Relaxed structures: P-3m1 CaMg2As2(10-11) on P-3m1 CaCd2P2(10-11)

1 cell of CaMg2As2(10-11) on 1 of CaCd2P2(10-11), with [1-210] along [1-210]; the film is strained by −1.3% and −1.3% in the plane and +0.9% along its normal. The learned potential PET-MAD placed the film on the substrate, for up to three pairs of terminations. DFT then relaxed up to 6 Å on each side of the interface, with the rest of the substrate held and the rest of the film rigid, and the same atoms of each slab alone.

The interface (12 As, 13 Ca, 14 Cd, 12 Mg and 14 P atoms), relaxed in r2SCAN+rVV10:
65
Lattice="4.2774 0 0 -2.1387 7.9293 0 0 0 56" pbc="T T F"
Cd 0.002 2.086 7.535
P 2.141 3.47 7.726
Ca -0.002 5.499 8.163
P 2.136 7.533 8.315
Cd 2.138 0.779 9.202
Cd 2.14 3.776 10.317
P 0.001 5.116 11.071
Ca 2.138 7.194 11.374
P 2.138 1.353 11.711
Cd 0 2.676 12.363
Cd 0 5.537 13.644
P 2.139 6.874 14.334
Ca 2.139 1.007 14.641
P 0 3.07 14.948
Cd 2.139 4.406 15.638
Cd 2.139 7.268 16.919
P 2.139 0.675 17.609
Ca 0 2.738 17.916
P 2.139 4.8 18.223
Cd 0 6.137 18.913
Cd 2.139 1.069 20.194
P 0 2.406 20.885
Ca 2.139 4.468 21.191
P 0 6.531 21.498
Cd 2.139 7.867 22.188
Cd 0 2.8 23.47
P 2.14 4.13 24.157
Ca 0.001 6.192 24.463
P 0 0.33 24.758
Cd 2.14 1.663 25.437
Cd 2.142 4.559 26.726
P 0.004 5.873 27.449
Ca 0.003 0.018 27.694
P 2.141 2.065 28.01
Cd 0.003 3.398 28.672
Mg 0.005 6.223 29.981
As 2.145 7.545 30.731
Ca 2.144 1.752 30.977
As 0.004 3.86 31.322
Mg 2.143 5.182 32.026
Mg 0.007 0.069 33.327
As 2.146 1.376 34.076
Ca 0.005 3.488 34.361
As 2.143 5.608 34.622
Mg 0.005 6.924 35.353
Mg 2.143 1.816 36.681
As 0.005 3.126 37.425
Ca 2.143 5.235 37.688
As 0.006 7.347 37.955
Mg 0.005 0.728 38.7
Mg 0.005 3.549 40.028
As 2.143 4.859 40.772
Ca 0.005 6.968 41.035
As 0.005 1.151 41.302
Mg 2.144 2.461 42.047
Mg 2.143 5.282 43.375
As 0.005 6.6 44.069
Ca 0.006 0.778 44.376
As 2.144 2.909 44.661
Mg 0.006 4.244 45.406
Mg 0.008 7.1 46.651
As 0.007 0.428 47.481
Ca 2.147 2.487 47.666
As 0.009 4.641 48.032
Mg 2.147 5.983 48.501

The slab of P-3m1 CaCd2P2(10-11) alone (7 Ca, 14 Cd and 14 P atoms), relaxed in r2SCAN+rVV10:
35
Lattice="4.2774 0 0 -2.1387 7.9293 0 0 0 34.56" pbc="T T F"
Cd 0.002 2.086 6.903
P 2.141 3.47 7.093
Ca -0.002 5.499 7.53
P 2.136 7.533 7.682
Cd 2.138 0.779 8.569
Cd 2.14 3.776 9.684
P 0.001 5.116 10.438
Ca 2.138 7.194 10.741
P 2.138 1.353 11.078
Cd 0 2.676 11.73
Cd 0 5.537 13.011
P 2.139 6.874 13.701
Ca 2.139 1.007 14.008
P 0 3.07 14.315
Cd 2.139 4.406 15.005
Cd 2.139 7.268 16.286
P 2.139 0.675 16.977
Ca 0 2.738 17.283
P 2.139 4.8 17.59
Cd 0 6.137 18.28
Cd 2.139 1.069 19.561
P 0 2.406 20.252
Ca 2.139 4.468 20.558
P 0 6.531 20.865
Cd 2.139 7.867 21.555
Cd 0 2.8 22.837
P 2.139 4.128 23.494
Ca 0 6.213 23.828
P -0.002 0.354 24.141
Cd 2.137 1.702 24.886
Cd 2.137 4.703 26.003
P -0.001 5.861 26.918
Ca 2.138 7.904 27.044
P 2.137 1.996 27.486
Cd -0.002 3.385 27.673

The strained slab of P-3m1 CaMg2As2(10-11) alone (12 As, 6 Ca and 12 Mg atoms), relaxed in r2SCAN+rVV10:
30
Lattice="4.2774 0 0 -2.1387 7.9293 0 0 0 32" pbc="T T F"
Mg 0.01 6.241 6.866
As 2.149 7.584 7.318
Ca 2.147 1.796 7.72
As 0.008 3.855 7.855
Mg 2.147 5.12 8.687
Mg 0.011 0.041 9.953
As 2.15 1.37 10.708
Ca 0.01 3.501 10.976
As 2.148 5.611 11.273
Mg 0.011 6.925 11.991
Mg 2.148 1.817 13.318
As 0.01 3.127 14.063
Ca 2.148 5.236 14.325
As 0.011 7.348 14.593
Mg 0.011 0.729 15.338
Mg 0.01 3.551 16.666
As 2.148 4.86 17.41
Ca 0.01 6.969 17.673
As 0.011 1.152 17.94
Mg 2.149 2.462 18.685
Mg 2.148 5.284 20.013
As 0.01 6.601 20.707
Ca 0.011 0.779 21.014
As 2.149 2.91 21.299
Mg 0.011 4.245 22.043
Mg 0.013 7.101 23.288
As 0.013 0.429 24.119
Ca 2.152 2.488 24.303
As 0.014 4.642 24.669
Mg 2.152 5.984 25.139
